Relaxed point defects in CaIrO3 (Pnma)

Each is one defect in a periodic cell, named by the atoms that it adds and removes. Nearby atoms may have rearranged, and its site needn't be the most stable one. Unless it was free, the lattice is the bulk crystal's, which may come from another functional.

One O vacancy (Ca16Ir16O47, net moment 15.4 μB), relaxed in r2SCAN:
79
Lattice="0 0 10.5922 -5.632 7.657 5.2961 0 -15.3141 -21.1844" pbc="T T T"
O -1.707 -11.079 -16.897
O -0.203 -13.4 -16.461
Ca -3.179 -9.576 -15.98
O -1.103 -11.882 -14.239
O -2.6 -9.591 -13.79
Ir -2.813 -11.471 -13.233
Ca -0.379 -9.555 -13.139
O -4.503 -7.979 -12.239
O -1.698 -11.05 -11.589
O -1.721 -7.967 -11.617
O -0.234 -13.4 -11.181
Ca -3.172 -9.53 -10.714
Ir -5.63 -7.653 -10.591
Ir -0.004 -7.654 -10.592
Ir -5.63 -3.832 -10.591
O -3.908 -7.25 -9.598
O -1.107 -11.898 -8.957
O -1.108 -7.239 -8.955
O -2.572 -9.572 -8.526
Ca -5.261 -5.743 -8.064
Ir -2.816 -11.484 -7.949
Ir -2.81 -7.659 -7.95
Ca -0.35 -9.605 -7.834
O -3.052 -5.743 -7.386
O -4.519 -8.073 -6.945
O -4.519 -3.412 -6.945
O -1.709 -8.059 -6.302
O -1.709 -3.427 -6.302
O -0.186 -5.743 -5.896
Ca -3.179 -1.909 -5.388
Ir -5.623 -7.65 -5.304
Ir -5.623 -3.836 -5.304
Ca -2.421 -5.743 -5.226
O -5.404 -1.919 -4.727
O -3.929 -7.2 -4.281
O -3.929 -4.286 -4.281
O -1.111 -7.213 -3.675
O -1.111 -4.272 -3.675
O -2.6 -1.895 -3.198
Ca -5.287 -5.743 -2.768
Ir -2.811 -7.511 -2.651
Ir -2.811 -3.974 -2.651
Ir -2.813 -0.015 -2.641
Ca -0.379 -1.93 -2.547
O -4.503 -3.507 -1.647
O -4.522 -0.422 -1.641
O -1.721 -3.519 -1.025
O -1.698 -0.435 -0.997
O -0.229 -5.743 -0.567
Ca -3.172 -1.956 -0.122
Ca -2.457 -5.743 0.049
Ir -0.004 -3.832 0
Ir -5.624 0.001 -0.004
O -5.397 -1.915 0.566
O -3.908 -4.235 0.994
O -3.919 0.409 1.003
O -1.108 -4.246 1.637
O -1.107 0.413 1.636
O -2.572 -1.914 2.066
Ca -5.254 1.914 2.549
Ir -2.81 -3.826 2.642
Ir -2.816 -0.002 2.644
Ca -0.35 -1.881 2.758
O -3.036 1.914 3.223
O -4.531 -0.399 3.647
O -4.531 4.228 3.647
O -1.707 -0.406 4.287
Ca -2.442 1.914 5.408
O -5.404 5.747 5.865
O -3.918 0.397 6.299
O -3.918 3.432 6.299
O -1.103 0.397 6.946
Ca -5.247 1.914 7.808
O -2.99 1.914 8.472
O -4.522 4.25 8.951
Ir -5.624 3.827 10.588
Ca -2.449 1.914 10.693
O -5.397 5.744 11.158
O -3.919 3.419 11.595
